Relaxed structures: Pm-3n Mo3Si(110) on Pnma Ca3SiO(100)

2 cells of Mo3Si(110) on 1 of Ca3SiO(100), with [1-10] along [001]; the film is strained by −3.7% and −4.0% in the plane and +2.8% along its normal. The learned potential PET-MAD placed the film on the substrate, for up to three pairs of terminations. DFT then relaxed up to 6 Å on each side of the interface, with the rest of the substrate held and the rest of the film rigid, and the same atoms of each slab alone.

The interface (42 Ca, 48 Mo, 14 O and 30 Si atoms), relaxed in r2SCAN+rVV10:
134
Lattice="6.652 0 0 0 9.3745 0 0 0 50.4" pbc="T T F"
Ca 5.477 0.033 6.803
Ca 5.481 4.658 6.804
Ca 3.089 2.345 7.931
O 3.501 0.025 8.01
O 3.502 4.664 8.009
Ca 3.345 7.03 8.045
Si 6.562 2.344 8.245
Si 6.503 7.036 8.19
Ca 1.514 4.781 9.459
Ca 1.516 9.281 9.458
Ca 4.82 0.141 9.888
Ca 4.82 4.543 9.888
Si 3.283 7.032 11.329
Ca 6.483 7.031 11.338
O 6.646 0.004 11.364
Ca 0.231 2.344 11.366
Si 3.294 2.345 11.403
O 6.646 4.683 11.364
Ca 1.707 4.842 12.944
Ca 1.707 9.219 12.944
Ca 5.033 0.155 13.033
Ca 5.033 4.532 13.033
O 3.326 0 14.647
Ca 3.108 2.344 14.644
O 3.326 4.687 14.647
Si 0.003 7.031 14.63
Ca 3.544 7.031 14.65
Si 6.649 2.344 14.663
Ca 4.945 0.155 16.349
Ca 4.945 4.532 16.349
Ca 1.619 4.842 16.261
Ca 1.619 9.219 16.261
Si 3.323 7.031 17.947
O 0 0 17.963
Ca 0.218 2.344 17.96
Si 3.329 2.344 17.979
O 0 4.687 17.963
Ca 6.434 7.031 17.966
Ca 1.707 4.842 19.576
Ca 1.707 9.219 19.576
Ca 5.033 0.155 19.665
Ca 5.033 4.532 19.665
O 3.326 0 21.279
Ca 3.108 2.344 21.276
Si 6.649 2.344 21.295
O 3.326 4.687 21.279
Si 0.003 7.031 21.262
Ca 3.544 7.031 21.282
Ca 1.619 4.842 22.893
Ca 1.619 9.219 22.893
Ca 4.945 0.155 22.981
Ca 4.945 4.532 22.981
Si 3.37 7.032 24.476
Ca 0.144 2.345 24.639
Si 3.346 2.345 24.578
O 0.034 4.695 24.624
Ca 6.461 7.033 24.595
O 0.034 9.37 24.624
Ca 1.971 4.813 26
Ca 1.972 9.248 26
Ca 5.13 0.045 26.467
Ca 5.129 4.652 26.467
O 3.3 4.712 27.798
O 3.3 9.361 27.798
Si 6.642 7.042 27.888
Si 6.57 2.354 27.978
Ca 3.52 2.348 28.294
Ca 3.642 7.034 28.416
Ca 1.403 4.707 29.039
Ca 1.405 9.373 29.037
Mo 0.193 7.043 30.544
Mo 4.938 0.043 30.592
Mo 0.209 2.353 30.571
Mo 4.937 4.624 30.59
Mo 2.591 1.176 31.657
Mo 2.592 3.522 31.657
Mo 2.59 5.865 31.657
Mo 2.592 8.206 31.656
Mo 0.052 0.001 32.227
Mo 5.098 2.347 32.243
Mo 0.052 4.695 32.226
Mo 5.091 7.034 32.206
Si 4.273 0.002 33.282
Si 0.875 2.349 33.26
Si 4.273 4.694 33.282
Si 0.871 7.036 33.255
Mo 1.7 0.004 34.141
Mo 3.441 2.348 34.136
Mo 1.699 4.695 34.141
Mo 3.445 7.036 34.132
Mo 5.901 1.177 35.02
Mo 5.901 3.52 35.018
Mo 5.9 5.865 35.019
Mo 5.899 8.206 35.017
Mo 3.389 0.006 35.905
Mo 1.757 2.349 35.909
Mo 3.389 4.691 35.905
Mo 1.758 7.036 35.904
Si 0.912 0.004 36.797
Si 4.239 2.349 36.796
Si 0.912 4.691 36.797
Si 4.239 7.036 36.796
Mo 5.072 0.005 37.676
Mo 0.074 2.349 37.679
Mo 5.072 4.692 37.676
Mo 0.074 7.036 37.679
Mo 2.576 1.178 38.572
Mo 2.578 3.521 38.572
Mo 2.576 5.865 38.572
Mo 2.578 8.209 38.572
Mo 0.081 0.007 39.462
Mo 5.068 2.349 39.464
Mo 0.081 4.694 39.462
Mo 5.068 7.036 39.464
Si 4.238 0.007 40.332
Si 0.914 2.35 40.332
Si 4.238 4.694 40.332
Si 0.914 7.038 40.332
Mo 1.813 0.005 41.223
Mo 3.337 2.349 41.223
Mo 1.813 4.693 41.223
Mo 3.337 7.037 41.223
Mo 5.902 1.175 42.042
Mo 5.902 3.519 42.041
Mo 5.902 5.862 42.042
Mo 5.902 8.206 42.041
Mo 3.509 0.006 43.081
Mo 1.641 2.348 43.079
Mo 3.509 4.693 43.081
Mo 1.641 7.036 43.079
Si 0.936 0.004 43.69
Si 4.213 2.349 43.687
Si 0.936 4.691 43.69
Si 4.213 7.036 43.687

The strained slab of Pm-3n Mo3Si(110) alone (48 Mo and 16 Si atoms), relaxed in r2SCAN+rVV10:
64
Lattice="6.652 0 0 0 9.3745 0 0 0 26.88" pbc="T T F"
Mo 5.001 0.009 6.882
Mo 0.162 2.353 6.882
Mo 5.001 4.696 6.882
Mo 0.162 7.04 6.882
Mo 2.583 1.181 7.833
Mo 2.581 3.524 7.834
Mo 2.583 5.868 7.833
Mo 2.581 8.211 7.834
Mo 0.065 0.009 8.499
Mo 5.098 2.353 8.5
Mo 0.064 4.697 8.499
Mo 5.098 7.04 8.5
Si 4.257 0.009 9.499
Si 0.906 2.353 9.499
Si 4.257 4.696 9.499
Si 0.906 7.04 9.499
Mo 1.724 0.009 10.366
Mo 3.439 2.353 10.367
Mo 1.724 4.697 10.366
Mo 3.439 7.04 10.367
Mo 5.908 1.181 11.248
Mo 5.908 3.525 11.247
Mo 5.908 5.868 11.248
Mo 5.908 8.212 11.247
Mo 3.399 0.01 12.146
Mo 1.763 2.353 12.147
Mo 3.399 4.697 12.146
Mo 1.763 7.04 12.147
Si 0.919 0.009 13.034
Si 4.246 2.353 13.033
Si 0.919 4.696 13.034
Si 4.246 7.04 13.033
Mo 5.079 0.009 13.914
Mo 0.081 2.353 13.916
Mo 5.079 4.697 13.914
Mo 0.081 7.041 13.916
Mo 2.583 1.183 14.809
Mo 2.584 3.526 14.809
Mo 2.583 5.87 14.809
Mo 2.584 8.213 14.809
Mo 0.088 0.011 15.699
Mo 5.075 2.353 15.702
Mo 0.088 4.699 15.699
Mo 5.075 7.041 15.702
Si 4.245 0.011 16.57
Si 0.921 2.355 16.57
Si 4.245 4.699 16.57
Si 0.921 7.042 16.57
Mo 1.82 0.01 17.46
Mo 3.344 2.354 17.46
Mo 1.82 4.697 17.46
Mo 3.344 7.041 17.46
Mo 5.908 1.18 18.279
Mo 5.909 3.523 18.279
Mo 5.908 5.867 18.279
Mo 5.909 8.211 18.279
Mo 3.516 0.011 19.318
Mo 1.648 2.353 19.316
Mo 3.516 4.698 19.318
Mo 1.648 7.04 19.316
Si 0.943 0.009 19.928
Si 4.22 2.354 19.925
Si 0.943 4.696 19.928
Si 4.22 7.041 19.925

The interface (42 Ca, 48 Mo, 14 O and 30 Si atoms), relaxed in r2SCAN+rVV10:
134
Lattice="6.652 0 0 0 9.3745 0 0 0 50.4" pbc="T T F"
Ca 1.133 4.714 6.794
Ca 1.132 9.354 6.794
Ca 3.561 7.03 7.897
Ca 3.322 2.344 8.007
O 3.124 4.708 7.984
O 3.124 9.35 7.984
Si 0.129 2.345 8.2
Si 0.075 7.033 8.237
Ca 5.101 0.086 9.504
Ca 5.102 4.599 9.504
Ca 1.805 4.823 9.845
Ca 1.804 9.234 9.845
Ca 0.161 2.344 11.335
Si 3.381 2.345 11.342
O 0.014 4.689 11.365
Si 3.365 7.034 11.372
Ca 6.421 7.03 11.369
O 0.014 9.372 11.365
Ca 1.707 4.842 12.945
Ca 1.707 9.219 12.945
Ca 5.033 0.155 13.034
Ca 5.033 4.532 13.034
O 3.326 0 14.647
Ca 3.108 2.344 14.644
O 3.326 4.687 14.647
Si 0.003 7.031 14.631
Si 6.649 2.344 14.664
Ca 3.544 7.031 14.65
Ca 4.945 0.155 16.35
Ca 4.945 4.532 16.35
Ca 1.619 4.842 16.261
Ca 1.619 9.219 16.261
Si 3.323 7.031 17.947
O 0 0 17.963
Ca 0.218 2.344 17.96
Si 3.329 2.344 17.98
O 0 4.687 17.963
Ca 6.434 7.031 17.966
Ca 1.707 4.842 19.577
Ca 1.707 9.219 19.577
Ca 5.033 0.155 19.666
Ca 5.033 4.532 19.666
O 3.326 0 21.279
Ca 3.108 2.344 21.276
Si 6.649 2.344 21.296
O 3.326 4.687 21.279
Si 0.003 7.031 21.263
Ca 3.544 7.031 21.282
Ca 1.619 4.842 22.893
Ca 1.619 9.219 22.893
Ca 4.945 0.155 22.982
Ca 4.945 4.532 22.982
Si 3.263 2.344 24.511
O 6.598 0.004 24.626
Ca 0.184 2.344 24.594
O 6.598 4.684 24.625
Si 3.285 7.031 24.566
Ca 6.508 7.031 24.646
Ca 4.69 0.116 26.042
Ca 4.69 4.574 26.042
Ca 1.532 4.729 26.44
Ca 1.532 9.334 26.44
O 3.337 0.015 27.817
O 3.337 4.673 27.817
Si 0.001 2.343 27.892
Si 0.054 7.03 27.96
Ca 3.107 7.032 28.314
Ca 3 2.346 28.413
Ca 5.241 0.01 29.054
Ca 5.242 4.679 29.054
Mo 6.47 2.345 30.546
Mo 1.718 4.735 30.6
Mo 6.46 7.034 30.564
Mo 1.718 9.344 30.6
Mo 4.069 1.178 31.666
Mo 4.068 3.519 31.668
Mo 4.069 5.863 31.666
Mo 4.068 8.208 31.668
Mo 6.607 0.007 32.237
Mo 1.567 2.348 32.215
Mo 6.607 4.689 32.237
Mo 1.562 7.035 32.243
Si 2.386 0.007 33.29
Si 5.788 2.348 33.262
Si 2.386 4.691 33.29
Si 5.786 7.035 33.265
Mo 3.214 2.348 34.139
Mo 3.216 7.036 34.141
Mo 4.959 0.006 34.15
Mo 4.959 4.691 34.15
Mo 0.76 1.178 35.026
Mo 0.76 3.519 35.026
Mo 0.758 5.864 35.027
Mo 0.758 8.207 35.026
Mo 3.268 0.004 35.915
Mo 4.9 2.349 35.91
Mo 3.268 4.693 35.915
Mo 4.901 7.036 35.913
Si 5.748 0.005 36.803
Si 2.422 2.348 36.804
Si 5.748 4.692 36.803
Si 2.422 7.035 36.804
Mo 1.584 0.005 37.686
Mo 6.581 2.348 37.684
Mo 1.584 4.692 37.686
Mo 6.581 7.035 37.684
Mo 4.087 1.178 38.579
Mo 4.086 3.521 38.579
Mo 4.087 5.865 38.579
Mo 4.086 8.209 38.579
Mo 6.577 0.005 39.472
Mo 1.591 2.35 39.469
Mo 6.577 4.692 39.472
Mo 1.591 7.037 39.469
Si 2.424 0.007 40.34
Si 5.748 2.35 40.34
Si 2.424 4.694 40.34
Si 5.748 7.038 40.34
Mo 4.846 0.005 41.23
Mo 3.323 2.349 41.23
Mo 4.846 4.693 41.23
Mo 3.323 7.036 41.23
Mo 0.759 1.175 42.049
Mo 0.759 3.519 42.049
Mo 0.759 5.862 42.049
Mo 0.759 8.206 42.049
Mo 3.151 0.005 43.086
Mo 5.018 2.349 43.088
Mo 3.151 4.692 43.086
Mo 5.018 7.037 43.088
Si 5.722 0.005 43.695
Si 2.446 2.348 43.698
Si 5.722 4.692 43.695
Si 2.446 7.035 43.698

The interface (42 Ca, 48 Mo, 14 O and 30 Si atoms), relaxed in r2SCAN+rVV10:
134
Lattice="6.652 0 0 0 9.3745 0 0 0 50.4" pbc="T T F"
Ca 5.628 0.009 6.928
Ca 0.983 4.698 6.912
Ca 3.203 2.325 8.081
O 2.995 4.676 8.076
Ca 3.449 6.996 8.085
O 3.622 9.363 8.095
Si 0.02 2.321 8.34
Si 6.605 7.003 8.337
Ca 1.603 9.251 9.598
Ca 5.02 4.564 9.657
Ca 1.727 4.808 9.95
Ca 4.888 0.121 9.988
Ca 0.203 2.337 11.473
Si 3.336 2.372 11.481
O 6.641 4.684 11.49
Ca 6.446 7.028 11.475
Si 3.318 7.051 11.454
O 0.016 9.372 11.487
Ca 1.707 4.842 13.063
Ca 1.707 9.219 13.063
Ca 5.033 0.155 13.152
Ca 5.033 4.532 13.152
Si 0.003 7.031 14.749
O 3.326 0 14.766
Ca 3.108 2.344 14.763
Si 6.649 2.344 14.782
O 3.326 4.687 14.766
Ca 3.544 7.031 14.769
Ca 1.619 4.842 16.38
Ca 1.619 9.219 16.38
Ca 4.945 0.155 16.468
Ca 4.945 4.532 16.468
O 0 0 18.082
Ca 0.218 2.344 18.079
Si 3.329 2.344 18.098
O 0 4.687 18.082
Si 3.323 7.031 18.066
Ca 6.434 7.031 18.085
Ca 1.707 4.842 19.695
Ca 1.707 9.219 19.695
Ca 5.033 0.155 19.784
Ca 5.033 4.532 19.784
O 3.326 0 21.398
Ca 3.108 2.344 21.395
Si 6.649 2.344 21.414
O 3.326 4.687 21.398
Si 0.003 7.031 21.381
Ca 3.544 7.031 21.401
Ca 1.619 4.842 23.012
Ca 1.619 9.219 23.012
Ca 4.945 0.155 23.1
Ca 4.945 4.532 23.1
Ca 0.129 2.344 24.734
Si 3.349 2.345 24.734
O 0.036 4.694 24.715
Si 3.344 7.032 24.659
Ca 6.47 7.032 24.704
O 0.036 9.369 24.715
Ca 1.918 4.777 26.154
Ca 1.918 9.287 26.154
Ca 5.091 0.044 26.567
Ca 5.091 4.647 26.568
Si 6.606 2.346 27.815
Si 6.601 7.034 27.789
O 3.366 4.695 28.197
O 3.365 9.371 28.195
Ca 3.43 2.346 28.416
Ca 3.515 7.033 28.472
Ca 1.114 4.702 29.035
Ca 1.114 9.366 29.035
Mo 4.154 0.02 30.429
Mo 6.37 2.347 30.428
Mo 4.153 4.673 30.428
Mo 6.374 7.035 30.435
Mo 2.023 1.177 31.588
Mo 2.019 3.517 31.587
Mo 2.027 5.866 31.591
Mo 2.023 8.202 31.591
Mo 6.127 0.004 32.085
Mo 4.534 2.349 32.073
Mo 6.127 4.694 32.085
Mo 4.536 7.036 32.063
Si 3.729 0.004 33.172
Si 0.293 2.347 33.161
Si 3.729 4.691 33.172
Si 0.295 7.035 33.166
Mo 1.114 0.004 34.033
Mo 2.881 2.348 34.024
Mo 1.114 4.691 34.033
Mo 2.884 7.035 34.024
Mo 5.329 1.177 34.915
Mo 5.329 3.518 34.915
Mo 5.329 5.864 34.915
Mo 5.329 8.206 34.915
Mo 2.819 0.005 35.798
Mo 1.188 2.348 35.801
Mo 2.819 4.691 35.798
Mo 1.189 7.035 35.801
Si 0.341 0.004 36.688
Si 3.667 2.348 36.687
Si 0.341 4.691 36.688
Si 3.667 7.035 36.687
Mo 4.5 0.004 37.567
Mo 6.154 2.348 37.57
Mo 4.5 4.691 37.567
Mo 6.154 7.035 37.57
Mo 2.004 1.177 38.463
Mo 2.006 3.521 38.463
Mo 2.004 5.864 38.463
Mo 2.006 8.208 38.463
Mo 6.162 0.006 39.353
Mo 4.496 2.348 39.355
Mo 6.162 4.693 39.353
Mo 4.496 7.035 39.355
Si 3.667 0.006 40.223
Si 0.343 2.35 40.223
Si 3.667 4.693 40.223
Si 0.343 7.037 40.223
Mo 1.241 0.005 41.114
Mo 2.765 2.349 41.114
Mo 1.241 4.692 41.114
Mo 2.765 7.036 41.114
Mo 5.33 1.174 41.933
Mo 5.33 3.518 41.932
Mo 5.33 5.862 41.933
Mo 5.33 8.205 41.932
Mo 2.937 0.005 42.971
Mo 1.069 2.348 42.97
Mo 2.937 4.692 42.971
Mo 1.069 7.035 42.97
Si 0.365 0.003 43.581
Si 3.641 2.348 43.578
Si 0.365 4.691 43.581
Si 3.641 7.035 43.578
